Relaxed structures from a DFT study of gaseous Mn(MeCp); name: (methylcyclopentadienyl)manganese

They can include metastable forms and fragments. An ion may have rearranged or come apart. Learned potentials proposed many of the starting structures.

The neutral form of Mn(MeCp) (6 C, 7 H and 1 Mn atoms, septet), relaxed in ωB97X-D3(BJ):
14
pbc="F F F"
Mn -1.703 0.994 -0.625
C 0.634 0.564 -0.845
C 0.256 0.118 0.455
C 0.79 0.632 1.764
C -0.666 -0.954 0.281
C -0.845 -1.176 -1.115
C -0.041 -0.236 -1.812
H 1.338 1.37 -1.057
H 0.052 0.517 2.573
H 1.06 1.697 1.698
H 1.696 0.078 2.062
H -1.136 -1.521 1.086
H -1.483 -1.937 -1.568
H 0.049 -0.145 -2.896

The cation of Mn(MeCp) (6 C, 7 H and 1 Mn atoms, charge +1, sextet), relaxed in ωB97X-D3(BJ):
14
pbc="F F F"
Mn -1.604 0.908 -0.636
C 0.612 0.588 -0.846
C 0.233 0.144 0.462
C 0.79 0.639 1.768
C -0.698 -0.93 0.288
C -0.87 -1.163 -1.114
C -0.059 -0.223 -1.815
H 1.333 1.379 -1.062
H 0.072 0.515 2.591
H 1.089 1.695 1.71
H 1.689 0.055 2.024
H -1.154 -1.51 1.093
H -1.488 -1.941 -1.565
H 0.055 -0.155 -2.899

The anion of Mn(MeCp) (6 C, 7 H and 1 Mn atoms, charge -1, sextet), relaxed in ωB97X-D3(BJ):
14
pbc="F F F"
Mn -1.939 1.284 -0.63
C 0.685 0.491 -0.859
C 0.291 0.087 0.446
C 0.815 0.64 1.746
C -0.653 -0.967 0.3
C -0.837 -1.215 -1.09
C -0.01 -0.313 -1.807
H 1.396 1.289 -1.089
H 0.053 0.578 2.541
H 1.095 1.702 1.642
H 1.71 0.093 2.099
H -1.153 -1.489 1.12
H -1.515 -1.952 -1.526
H 0.062 -0.231 -2.894
